Relaxed surfaces of CuAgF5 (C2/c)

Miller indices refer to the conventional cell with roughly a = 8.0 Å, b = 7.3 Å, c = 7.3 Å, beta = 124.0°. A slab's termination, or an adsorbate's site, needn't be the most stable one. Unless it was free, the lattice is the bulk crystal's, which may come from another functional.

A (10-1) slab (8 Ag, 8 Cu and 40 F atoms), relaxed in r2SCAN:
56
Lattice="7.2441 0 0 0 7.6074 0 0 0 27.7315" pbc="T T F"
F 6.301 0.35 7.298
F 1.692 0.198 8.082
F 5.292 3.676 8.056
F 3.512 5.599 8.338
F 7.234 5.737 8.397
Ag 3.586 7.576 8.777
Cu 7.177 7.59 8.821
Cu 3.664 3.815 8.932
Ag 7.17 3.777 8.864
F 3.644 1.957 9.118
F 7.15 1.81 9.327
F 1.888 3.885 9.499
F 5.448 7.339 9.659
F 0.757 7.167 10.523
F 4.384 4.282 10.628
F 6.921 3.974 11.413
F 3.286 7.384 11.381
F 1.628 1.833 11.715
F 5.157 1.993 11.756
Cu 1.574 0.002 12.164
Ag 5.205 0.002 12.17
Ag 1.595 3.803 12.21
Cu 5.217 3.81 12.248
F 1.556 5.786 12.638
F 5.255 5.639 12.671
F 7.117 0.239 12.97
F 3.503 3.631 13.043
F 2.373 0.45 13.84
F 6.017 3.354 13.893
F 4.887 0.173 14.689
F 1.273 3.564 14.762
F 6.834 5.625 15.094
F 3.134 5.772 15.061
Ag 6.795 0.001 15.522
Cu 3.172 7.601 15.484
Ag 3.184 3.802 15.562
Cu 6.816 3.802 15.568
F 3.233 1.811 15.977
F 6.761 1.971 16.017
F 1.469 7.438 16.319
F 5.104 4.027 16.351
F 4.006 7.129 17.104
F 0.389 4.244 17.209
F 2.942 4.071 18.073
F 6.501 7.525 18.233
F 1.238 1.993 18.405
F 4.747 1.846 18.614
Cu 4.725 7.596 18.8
Ag 1.219 0.026 18.868
Cu 1.213 3.82 18.911
Ag 4.803 3.835 18.955
F 1.157 5.674 19.335
F 4.876 5.812 19.394
F 3.097 0.129 19.676
F 6.697 3.606 19.651
F 2.088 3.452 20.434

A (10-1) slab (8 Ag, 8 Cu and 40 F atoms, net moment 1.8 μB), relaxed in r2SCAN with the first 24 atoms held:
56
Lattice="7.2441 0 0 0 7.6074 0 0 0 26.861" pbc="T T F"
F 6.803 5.628 10.884
F 3.181 5.783 10.884
Cu 3.179 0 11.329
Ag 6.801 0 11.329
Ag 3.179 3.804 11.329
Cu 6.801 3.804 11.329
F 3.176 1.825 11.774
F 6.798 1.979 11.774
F 5.093 4.003 12.125
F 1.471 7.408 12.125
F 0.351 4.24 12.995
F 3.973 7.171 12.995
F 2.853 4.003 13.866
F 6.476 7.408 13.866
F 4.77 1.825 14.216
F 1.148 1.979 14.216
Ag 1.146 0 14.662
Cu 4.768 0 14.662
Cu 1.146 3.804 14.662
Ag 4.768 3.804 14.662
F 1.143 5.628 15.107
F 4.765 5.783 15.107
F 3.06 0.199 15.458
F 6.682 3.605 15.458
F 6.745 3.971 7.098
F 3.123 7.44 7.098
F 1.395 1.798 7.403
F 5.017 2.006 7.403
Cu 1.496 0.031 8.009
Ag 4.992 0.029 7.951
Ag 1.37 3.775 7.951
Cu 5.118 3.773 8.009
F 5.025 5.615 8.226
F 1.403 5.797 8.226
F 6.967 0.171 8.61
F 3.345 3.633 8.61
F 2.373 0.452 9.7
F 5.995 3.352 9.7
F 4.889 0.19 10.515
F 1.267 3.614 10.515
F 5.578 0.429 16.31
F 1.956 3.375 16.31
F 0.845 0.186 17.192
F 4.467 3.617 17.192
F 2.683 5.662 17.555
F 6.305 5.749 17.555
Cu 2.718 3.807 18.024
Ag 6.317 3.815 18.032
Ag 2.695 7.596 18.032
Cu 6.34 7.604 18.024
F 2.719 1.929 18.437
F 6.341 1.875 18.437
F 0.943 3.971 18.739
F 4.565 7.44 18.739
F 3.555 4.158 19.558
F 7.177 7.253 19.558

A (100) slab (8 Ag, 8 Cu and 40 F atoms), relaxed in r2SCAN:
56
Lattice="7.3849 0 0 0 7.6074 0 0 0 26.9791" pbc="T T F"
F 0.821 0.177 7.202
F 4.514 7.429 7.202
F 2.591 1.945 8.316
F 6.284 5.662 8.317
Ag 2.25 0.002 8.462
F 0.365 3.47 8.476
F 4.057 4.138 8.476
Ag 5.943 7.606 8.461
F 5.574 1.942 8.561
Cu 2.212 3.793 8.624
Cu 5.904 3.815 8.624
F 1.882 5.666 8.563
F 0.001 0.194 9.858
F 3.694 7.416 9.858
F 2.161 3.594 10.587
F 5.853 4.011 10.587
F 4.112 1.825 11.618
F 0.419 5.782 11.615
Cu 3.692 0.001 11.786
F 1.85 0.435 11.763
F 5.543 7.172 11.762
Cu 0 7.606 11.786
Ag 0.019 3.81 11.9
Ag 3.711 3.797 11.9
F 6.998 1.824 12.003
F 3.306 5.782 12.001
F 1.527 3.614 13.312
F 5.219 3.991 13.311
F 3.724 0.187 13.668
F 0.033 7.418 13.667
F 5.638 1.978 14.978
F 1.946 5.628 14.976
Ag 1.54 0.006 15.079
Ag 5.233 7.6 15.079
F 3.401 3.369 15.217
Cu 1.56 3.802 15.193
Cu 5.252 3.805 15.193
F 7.094 4.239 15.217
F 1.14 1.978 15.364
F 4.832 5.629 15.361
F 3.091 0.208 16.392
F 6.783 7.397 16.392
F 5.25 3.612 17.121
F 1.558 3.997 17.121
Cu 3.04 0.012 18.356
F 7.062 1.862 18.416
F 3.37 5.746 18.418
Cu 6.732 7.596 18.355
F 4.887 0.334 18.503
Ag 3.001 3.802 18.518
Ag 6.694 3.806 18.518
F 1.194 7.274 18.503
F 2.66 1.859 18.663
F 6.353 5.749 18.663
F 4.43 3.625 19.777
F 0.738 3.981 19.777

A (20-1) slab (12 Ag, 12 Cu and 60 F atoms, net moment 1.6 μB), relaxed in r2SCAN with the first 30 atoms held:
84
Lattice="7.6074 0 0 0 12.372 0 0 0 26.109" pbc="T T F"
F 3.368 1.651 11.103
F 7.171 7.837 11.103
F 5.628 2.98 11.702
F 7.408 5.26 11.718
F 1.825 9.166 11.702
F 3.605 11.446 11.718
Ag 0 3.218 12.079
Cu 3.804 3.218 12.079
Cu 0 9.404 12.079
Ag 3.804 9.404 12.079
F 0.199 1.176 12.44
F 4.003 7.362 12.44
F 1.979 3.456 12.455
F 5.783 9.642 12.455
F 4.24 4.785 13.054
F 0.436 10.971 13.054
F 4.003 2.208 13.669
F 1.979 6.115 13.654
F 0.199 8.394 13.669
F 5.783 12.301 13.654
Cu 0 0.166 14.03
Ag 3.804 0.166 14.03
Ag 0 6.352 14.03
Cu 3.804 6.352 14.03
F 1.825 0.404 14.407
F 7.408 4.311 14.391
F 5.628 6.59 14.407
F 3.605 10.497 14.391
F 7.171 1.734 15.006
F 3.368 7.92 15.006
F 7.243 1.896 7.016
F 1.887 2.938 7.774
F 3.63 5.045 7.84
F 5.623 9.012 7.799
F 7.454 11.185 7.905
F 2.105 9.47 8.064
Cu 0.011 3.117 8.217
Ag 3.809 3.165 8.178
Ag 0.036 9.279 8.202
Cu 3.909 9.386 8.294
F 3.991 1.217 8.518
F 5.747 3.451 8.491
F 0.217 7.295 8.528
F 4.299 11.064 9.045
F 0.423 4.685 9.16
F 5.761 6.029 9.748
F 1.994 12.191 9.73
F 0.218 2.079 9.802
F 3.92 8.17 9.758
Ag 7.607 0.049 10.048
Cu 3.816 0.136 10.11
Ag 3.783 6.19 10.12
Cu 7.599 6.264 10.113
F 5.65 0.363 10.493
F 3.591 4.188 10.483
F 1.828 6.468 10.511
F 7.416 10.389 10.481
F 1.846 3.021 15.616
F 3.612 5.368 15.628
F 5.631 9.288 15.598
F 7.395 11.568 15.626
Cu 0.013 3.248 15.999
Cu 3.795 9.492 15.996
Ag 7.587 9.567 15.989
Ag 3.803 3.335 16.061
F 4.022 1.305 16.307
F 5.798 3.566 16.379
F 0.116 7.586 16.351
F 1.958 9.727 16.361
F 4.227 11.072 16.949
F 0.495 4.692 17.064
F 0.188 2.167 17.591
F 4.021 8.462 17.581
F 1.943 12.305 17.618
Cu 0.105 6.37 17.814
Ag 0.005 0.22 17.931
Cu 3.815 0.267 17.892
Ag 3.84 6.477 17.907
F 5.909 6.286 18.045
F 3.65 4.572 18.204
F 5.691 0.446 18.335
F 1.82 6.744 18.31
F 7.434 10.711 18.269
F 3.439 1.488 19.092
